Relaxed surfaces of Ca4Al6SO16 (I-43m)

Miller indices refer to the conventional cell with roughly a = 9.2 Å. A slab's termination, or an adsorbate's site, needn't be the most stable one. Unless it was free, the lattice is the bulk crystal's, which may come from another functional.

A (211) slab (18 Al, 12 Ca, 48 O and 3 S atoms), relaxed in r2SCAN with the first 29 atoms held:
81
Lattice="7.8659 0 0 0 12.845 0 0 0 26.1441" pbc="T T F"
O 3.337 3.694 11.218
O 3.337 9.151 11.218
O 3.783 6.423 11.739
O 3.116 0 11.953
Ca 1.64 2.406 11.962
Ca 1.64 10.439 11.962
O 6.405 1.815 12.303
O 6.405 11.03 12.303
Al 3.933 4.817 12.424
Ca 6.884 6.423 12.421
Al 3.933 8.028 12.424
O 5.617 4.607 12.86
O 5.617 8.238 12.86
O 0.373 3.694 13.314
O 0.373 9.151 13.314
O 1.14 0 13.351
S 2.622 0 13.351
Ca 5.569 0 13.351
Al 6.555 3.211 13.351
Al 6.555 9.634 13.351
O 2.995 4.544 13.878
O 0.715 6.423 13.908
O 2.995 8.302 13.878
O 3.116 1.21 14.05
O 3.116 11.635 14.05
Al 1.311 4.817 14.278
Al 1.311 8.028 14.278
O 5.959 2.728 14.926
O 5.959 10.117 14.926
O 0.271 9.906 7.601
O 1.197 12.702 7.987
O 7.105 6.398 8.097
Ca 6.073 4.29 8.192
Ca 6.501 8.777 8.22
O 4.004 4.47 8.523
Al 1.129 11.004 8.549
O 4.333 8.123 8.675
Al 1.394 1.111 9.046
O 2.842 10.763 8.997
Ca 4.21 12.486 8.999
O 2.989 1.669 9.276
O 1.227 5.841 9.341
O 5.576 2.622 9.531
S 7.715 6.289 9.462
Ca 3.394 6.379 9.485
Al 3.894 3.143 9.643
Al 3.924 9.52 9.595
O 5.459 10.427 9.551
O 0.358 1.893 10.144
O 6.927 5.25 10.197
O 7.579 7.567 10.182
O 0.412 11.11 10.217
O 5.96 0.036 10.293
Al 6.529 1.63 10.573
Al 6.588 11.276 10.581
O 6.463 12.804 15.437
Ca 4.445 4.309 15.619
Ca 4.193 8.811 15.691
O 5.21 6.539 15.826
O 1.166 4.6 16.034
O 1.34 8.215 15.994
Al 6.623 1.573 16.099
Ca 1.557 12.471 16.069
Al 6.516 11.182 16.189
O 0.5 1.69 16.41
Al 1.491 3.038 16.556
O 0.284 10.872 16.639
O 2.825 10.379 16.92
O 3.109 2.787 16.98
Al 1.262 9.514 17.202
S 5.155 6.516 17.351
Al 4.089 1.561 17.624
O 5.726 1.81 17.56
O 5.524 11.081 17.595
O 4.215 5.418 17.688
Ca 0.851 6.741 17.671
Al 3.911 11.356 17.746
O 3.237 0.098 17.826
O 4.65 7.823 17.776
O 6.494 6.214 17.871
O 1.044 8.596 18.597

A (100) slab (18 Al, 12 Ca, 48 O and 3 S atoms), relaxed in r2SCAN with the first 29 atoms held:
81
Lattice="9.0828 0 0 0 9.0828 0 0 0 28.6442" pbc="T T F"
Al 4.541 0 12.051
Al 0 4.541 12.051
Ca 7.381 1.701 12.621
Ca 1.701 7.381 12.621
O 5.187 1.329 12.993
O 7.754 3.896 12.993
O 1.329 5.187 12.993
O 3.896 7.754 12.993
O 0.856 0.856 13.466
O 8.227 8.227 13.466
O 3.213 3.213 13.676
O 5.87 5.87 13.676
S 0 0 14.322
Al 4.541 2.271 14.322
Al 2.271 4.541 14.322
Al 6.812 4.541 14.322
Al 4.541 6.812 14.322
O 5.87 3.213 14.968
O 3.213 5.87 14.968
O 8.227 0.856 15.178
O 0.856 8.227 15.178
O 3.896 1.329 15.651
O 1.329 3.896 15.651
O 7.754 5.187 15.651
O 5.187 7.754 15.651
Ca 1.701 1.701 16.024
Ca 7.381 7.381 16.024
Al 4.541 0 16.593
Al 0 4.541 16.593
Ca 6.341 2.918 8.06
Ca 2.741 6.165 8.06
O 8.286 2.981 8.359
O 0.797 6.102 8.359
O 5.82 0.796 8.623
O 3.263 8.287 8.623
O 3.422 4.074 8.942
O 5.661 5.009 8.942
O 1.474 1.476 9.306
O 7.609 7.606 9.306
Al 4.541 0 9.436
Al 7.061 0.059 9.689
Al 0.025 2.339 9.691
Al 9.057 6.744 9.691
Al 2.022 9.024 9.689
S 4.541 4.541 9.796
O 7.93 1.25 10.547
O 1.153 7.833 10.547
O 4.986 3.406 10.636
O 4.097 5.677 10.636
O 3.42 0.565 10.806
O 5.663 8.518 10.806
O 0.61 3.251 11.091
O 8.473 5.832 11.091
Ca 2.707 2.752 11.368
Ca 6.376 6.33 11.368
Ca 6.376 2.752 17.276
Ca 2.707 6.33 17.276
O 8.473 3.251 17.554
O 0.61 5.832 17.554
O 5.663 0.565 17.838
O 3.42 8.518 17.838
O 4.097 3.406 18.008
O 4.986 5.677 18.008
O 1.153 1.25 18.098
O 7.93 7.833 18.098
S 4.541 4.541 18.848
Al 2.022 0.059 18.955
Al 9.057 2.339 18.953
Al 0.025 6.744 18.953
Al 7.061 9.024 18.955
Al 4.541 0 19.208
O 7.609 1.476 19.338
O 1.474 7.606 19.338
O 5.661 4.074 19.702
O 3.422 5.009 19.702
O 3.263 0.796 20.021
O 5.82 8.287 20.021
O 0.797 2.981 20.285
O 8.286 6.102 20.285
Ca 2.741 2.918 20.585
Ca 6.341 6.165 20.585

A (211) slab (18 Al, 12 Ca, 48 O and 3 S atoms), relaxed in r2SCAN with the first 27 atoms held:
81
Lattice="7.8659 0 0 0 12.845 0 0 0 25.4959" pbc="T T F"
O 3.337 3.694 11.218
O 3.337 9.151 11.218
O 3.783 6.423 11.739
O 3.116 0 11.953
Ca 1.64 2.406 11.962
Ca 1.64 10.439 11.962
O 6.405 1.815 12.303
O 6.405 11.03 12.303
Al 3.933 4.817 12.424
Ca 6.884 6.423 12.421
Al 3.933 8.028 12.424
O 5.617 4.607 12.86
O 5.617 8.238 12.86
O 0.373 3.694 13.314
O 0.373 9.151 13.314
O 1.14 0 13.351
S 2.622 0 13.351
Ca 5.569 0 13.351
Al 6.555 3.211 13.351
Al 6.555 9.634 13.351
O 2.995 4.544 13.878
O 0.715 6.423 13.908
O 2.995 8.302 13.878
O 3.116 1.21 14.05
O 3.116 11.635 14.05
Al 1.311 4.817 14.278
Al 1.311 8.028 14.278
O 0.265 2.744 7.738
O 0.265 10.101 7.738
O 1.467 0 8.214
Ca 6.479 4.055 8.193
Ca 6.479 8.79 8.193
O 7.118 6.423 8.294
O 4.304 4.602 8.554
O 4.304 8.243 8.554
Al 1.178 1.645 8.698
Al 1.178 11.2 8.698
Ca 3.816 0 9.032
O 2.847 2.009 9.17
O 2.847 10.836 9.17
Ca 3.539 6.423 9.332
O 1.342 6.423 9.503
O 5.553 2.573 9.623
Al 3.95 3.27 9.586
S 7.766 6.423 9.627
Al 3.95 9.575 9.586
O 5.553 10.272 9.623
O 0.386 1.698 10.319
O 0.386 11.147 10.319
O 5.767 0 10.393
O 7.307 5.223 10.39
O 7.307 7.622 10.39
Al 6.54 1.544 10.556
Al 6.54 11.301 10.556
O 6.025 2.74 14.989
O 6.025 10.105 14.989
O 6.7 0 15.472
Ca 4.418 4.205 15.53
Ca 4.418 8.64 15.53
Ca 1.258 0 15.774
O 1.068 4.655 16.034
O 1.068 8.19 16.034
Al 6.583 1.616 16.195
Al 6.583 11.229 16.195
O 3.922 6.423 16.448
O 0.4 1.861 16.674
Ca 7.817 6.423 16.698
O 0.4 10.984 16.674
Al 1.381 3.214 16.861
Al 1.381 9.631 16.861
O 3.049 2.907 17.055
O 3.049 9.938 17.055
O 5.862 5.227 17.198
O 5.862 7.618 17.198
O 3.066 0 17.418
Al 3.905 1.503 17.493
S 4.984 6.423 17.51
Al 3.905 11.342 17.493
O 5.548 1.652 17.57
O 5.548 11.193 17.57
O 4.472 6.423 18.841

A (321) slab (30 Al, 20 Ca, 80 O and 5 S atoms), relaxed in r2SCAN with the first 55 atoms held:
135
Lattice="7.8659 0 0 -2.622 19.6211 0 0 0 28.4416" pbc="T T F"
Ca -0.982 19.443 11.825
O 5.617 13.198 12
O 3.783 18.799 12.048
Al 6.555 8.759 12.127
O 5.959 10.406 12.068
Al 3.933 13.665 12.127
O 3.783 3.808 12.365
O 3.337 6.586 12.369
O 0.373 12.257 12.393
Al 3.933 2.102 12.734
Al -1.311 11.913 12.734
O -1.482 16.818 12.734
S 0 16.818 12.734
Ca 2.947 16.818 12.734
Ca 6.884 3.679 13.035
O 5.617 1.814 13.123
O 0.494 15.498 13.192
Al 6.555 0.35 13.341
Al 3.933 5.256 13.341
Ca 1.64 7.71 13.343
O 0.373 0.831 13.396
O 0.494 17.874 13.649
O 5.617 5.379 13.81
O 6.405 8.226 13.79
O 3.116 10.075 13.79
O 3.337 13.841 13.766
O 2.995 1.559 14.111
Ca 1.64 12.436 14.252
O 0.373 6.19 14.427
O 0.715 3.398 14.496
O -1.461 11.791 14.476
Al 1.311 1.752 14.555
Al 6.555 6.657 14.555
O 2.995 5.249 14.821
O 3.783 16.422 14.792
O 3.337 19.2 14.797
Al 1.311 4.905 15.162
O 1.14 9.811 15.162
S 2.622 9.811 15.162
Ca 5.569 9.811 15.162
Al 3.933 14.716 15.162
Ca -0.982 16.293 15.463
O 3.116 8.49 15.619
O 5.617 14.428 15.551
Ca 4.262 0.703 15.77
Al -1.311 12.964 15.769
O 0.373 13.445 15.824
Al 3.933 17.869 15.769
O 3.116 10.867 16.077
O 1.161 1.219 16.217
O 5.738 3.067 16.217
O 5.959 6.834 16.193
O -2.249 17.992 16.237
O 2.995 14.173 16.538
Ca 4.262 5.428 16.68
O -1.278 17.837 7.527
O 0.248 0.983 7.687
Ca 1.753 18.067 8.315
O 0.613 15.902 8.354
Al -1.031 16.433 8.359
Al -1.446 19.389 8.398
Ca 6.547 2.15 8.474
O 3.213 14.617 8.631
O 4.385 2.553 8.947
O 7.157 4.469 8.918
Al 1.569 14.584 8.893
O 0.261 19.57 8.889
O 0.134 8.219 9.055
Ca 6.469 6.781 9.318
O 5.495 0.176 9.45
O -2.025 15.527 9.398
O 4.333 6.114 9.595
O 3.412 17.243 9.631
Al 3.966 1.072 9.684
Al 4.102 15.653 9.7
Ca 3.566 4.187 10.049
O 0.78 13.571 10.001
O -2.165 18.975 10.014
O 1.369 4.308 10.134
O 1.49 10.701 10.061
S -0.074 4.235 10.24
Al 1.12 8.986 10.203
Al 4 18.777 10.295
O 2.788 8.505 10.546
O 7.365 2.896 10.743
Al 3.914 7.226 10.822
Ca 3.951 10.331 10.813
Al 1.365 12.149 10.916
O 5.441 8.08 11.01
Ca -0.868 14.618 11.124
O -0.578 5.256 11.203
O 3.371 1.181 11.35
O 3.825 15.228 11.39
O 0.511 17.044 11.363
O 3.001 12.353 11.516
O 0.395 8.662 11.839
Al 1.305 14.485 16.917
O 1.177 4.678 16.954
O 0.679 16.096 16.999
O 0.27 18.873 16.958
Al -1.437 19.298 17.072
O -1.208 9.451 17.228
O 2.947 17.959 17.173
O 5.997 12.243 17.289
Al 6.485 7.716 17.593
Ca 1.232 9.326 17.566
Al 1.303 17.661 17.636
S 5.406 2.827 17.656
O 5.227 1.37 17.891
Ca 0.601 2.387 17.897
Al 1.281 6.031 17.916
O 4.139 3.541 17.98
O 0.276 7.365 18.058
Al -1.283 10.913 18.241
Ca 4.54 13.818 18.168
O 2.855 6.401 18.431
O 0.35 0.235 18.514
O 6.491 3.346 18.526
O 1.058 13.989 18.632
O 0.422 11.084 18.686
O 5.428 7.382 18.906
Al 1.448 12.396 18.937
O -1.978 15.641 18.855
Al 3.805 7.644 19.067
Ca 3.676 18.829 19.087
O 3.038 9.174 19.207
O 3.082 12.066 19.233
O 1.448 17.592 19.355
Al 3.93 10.624 19.47
O 5.579 10.683 19.621
Ca 0.277 15.892 19.733
S 5.234 15.799 20.23
O 4.241 14.704 20.311
O 4.605 17.11 20.342
O -1.539 15.644 21.21

A (110) slab (12 Al, 8 Ca, 32 O and 2 S atoms), relaxed in r2SCAN with the first 20 atoms held:
54
Lattice="7.8659 0 0 -2.622 7.4161 0 0 0 27.4696" pbc="T T F"
S 0 0 12.327
Ca 2.947 0 12.327
O 6.384 0 12.327
O 3.783 2.096 12.327
Ca -0.982 2.778 12.327
O 0.715 4.266 12.327
O -2.128 6.019 12.327
O 0.494 0.699 13.537
Al 3.933 2.781 13.933
Al 1.311 4.635 13.933
O 5.617 3.218 14.142
O 1.161 6.368 14.142
O 2.995 4.235 14.206
Ca 4.262 6.027 14.733
O 3.337 1.575 15.055
O 0.373 3.671 15.055
Al 3.933 0 15.538
Al -1.311 3.708 15.538
O 5.959 5.283 16.021
O 2.995 7.379 16.021
O 0.561 0.793 7.745
O 6.253 2.698 7.777
O 0.459 6.794 7.777
Al 6.745 1.113 7.975
Al -1.199 6.73 7.975
Ca 1.846 2.61 8.517
O 5.812 5.452 8.684
O 3.203 7.297 8.684
Al 6.422 3.838 9.077
Al 1.477 7.334 9.077
O 3.489 1.494 9.54
O 0.245 3.787 9.54
O 2.821 3.989 10.217
Ca 4.132 5.844 10.276
O 5.513 3.423 10.514
O 1.39 6.338 10.514
Al 3.937 2.705 10.736
Al 1.238 4.614 10.736
O 0.481 0.68 11.076
Ca 1.473 2.083 16.531
O 6.659 2.589 16.871
O 0.221 7.141 16.871
O 0.208 0.294 17.21
Al 6.425 0.882 17.303
Al -1.31 6.352 17.303
O 3.889 3.423 17.542
O 1.931 4.808 17.542
S 2.759 3.901 18.386
O 1.929 2.728 18.743
O 5.47 0.939 18.751
Ca 5.81 3.472 18.8
O -0.938 5.47 18.751
Ca 1.336 6.635 18.8
O 3.271 4.626 19.561

A (310) slab (24 Al, 16 Ca, 64 O and 4 S atoms), relaxed in r2SCAN with the first 42 atoms held:
108
Lattice="9.0828 0 0 -4.5414 14.3612 0 0 0 27.5628" pbc="T T F"
O 0.646 10.649 11.545
O -1.329 8.645 11.597
Al -2.271 7.181 11.79
Al 2.271 7.181 11.79
O 0.646 3.713 12.034
O -1.329 5.716 11.982
O 5.397 10.948 12.143
Ca -2.84 13.641 12.15
O -0.646 13.17 12.386
Al 0 2.154 12.508
Ca 2.84 3.948 12.506
Al 0 9.335 12.508
O 3.686 12.571 12.685
O 3.213 6.148 12.846
O 1.329 8.237 12.823
O 1.329 1.244 13.197
S 4.541 11.489 13.226
O 5.87 7.373 13.254
O 5.87 0.38 13.629
O 7.754 2.469 13.606
O 3.686 10.406 13.767
Ca 7.381 4.668 13.946
Al 4.541 6.463 13.944
Al 0 13.643 13.944
O -0.646 9.808 14.066
Ca -2.84 9.337 14.302
O -3.686 12.03 14.308
O 5.187 4.904 14.417
O 3.213 2.901 14.469
Al 2.271 1.436 14.662
Al 6.812 1.436 14.662
O 0.646 12.329 14.907
O -1.329 14.333 14.855
O 0.856 5.203 15.016
Ca 1.701 7.897 15.022
O 3.896 7.425 15.258
Al 4.541 3.59 15.38
Al 0 10.771 15.38
Ca 2.84 12.565 15.378
O -0.856 6.827 15.557
O 7.754 0.403 15.718
O 5.87 2.492 15.695
O 1.523 4.132 7.47
Ca 2.768 1.903 7.807
O -3.156 11.797 7.947
O -1.409 14.235 7.935
Al 4.573 10.948 8.38
Al 0.319 3.509 8.464
O 4.318 6.483 8.464
O 0.628 1.867 8.63
O 4.925 3.257 8.599
O 7.675 0.006 8.7
Ca 2.375 5.663 8.755
Al -2.223 13.034 8.823
O 2.999 11.382 8.887
O 4.969 9.411 8.965
Al 2.379 12.962 9.134
Ca 6.18 5.321 9.155
O -0.657 4.526 9.447
Al -0.044 0.603 9.61
Al 4.534 7.81 9.55
O -1.276 11.948 9.915
S 4.429 3.131 9.996
O 2.985 3.517 10
Ca -2.11 9.896 9.992
O -3.397 13.739 9.978
O 6.046 7.265 10.24
O 4.541 1.759 10.487
O 1.371 13.056 10.469
O 1.336 6.101 10.736
O 3.211 8.168 10.66
O 5.166 4.072 10.871
O 8.455 1.221 11.146
Al -0.011 5.026 11.092
Al -0.021 12.209 11.095
Ca 2.788 10.307 11.25
Ca 6.315 0.697 11.54
O 1.436 9.953 15.947
S -0.143 5.597 16.043
O 1.356 1.556 16.103
O -1.135 4.512 16.175
O 5.66 9.286 16.406
O -1.258 11.095 16.516
Al -0.015 0.767 16.846
Al 4.532 8.002 16.816
O 3.89 4.207 16.916
Ca -1.611 13.397 17.002
O -3.992 13.485 17.234
Al 2.415 9.994 17.34
O 0.503 5.826 17.358
O 4.294 0.95 17.483
O 3.114 11.545 17.525
Al -2.181 9.963 17.578
Ca 1.501 3.164 17.677
O 5.298 6.741 17.697
O 3.093 8.519 17.654
Al 5.013 5.074 17.866
O -0.408 1.929 18.04
Al 4.719 12.02 17.994
Ca 6.505 2.336 18.069
O -1.262 8.718 18.275
Ca -1.61 6.671 18.475
O -3.139 11.068 18.56
O 6.326 4.466 18.706
S 3.877 1.024 18.936
O 2.893 2.127 19.098
O -1.302 14.086 19.233
O 5.085 1.298 19.72
